Relaxed surfaces of HfN4Ge2 (P-3m1)

Miller indices refer to the conventional cell with roughly a = 3.2 Å, c = 10.0 Å. A slab's termination, or an adsorbate's site, needn't be the most stable one. Unless it was free, the lattice is the bulk crystal's, which may come from another functional.

A (0001) slab (4 Ge, 2 Hf and 8 N atoms), relaxed in r2SCAN:
14
Lattice="3.1447 0 0 -1.5723 2.7234 0 0 0 32.0498" pbc="T T F"
N 0 1.816 7.495
Ge 1.572 0.908 8.043
N 1.572 0.908 9.902
Hf 0 0 11.068
N 0 1.816 12.234
Ge 0 1.816 14.092
N 1.572 0.908 14.633
N 0 1.816 17.417
Ge 1.572 0.908 17.958
N 1.572 0.908 19.816
Hf 0 0 20.982
N 0 1.816 22.148
Ge 0 1.816 24.007
N 1.572 0.908 24.555
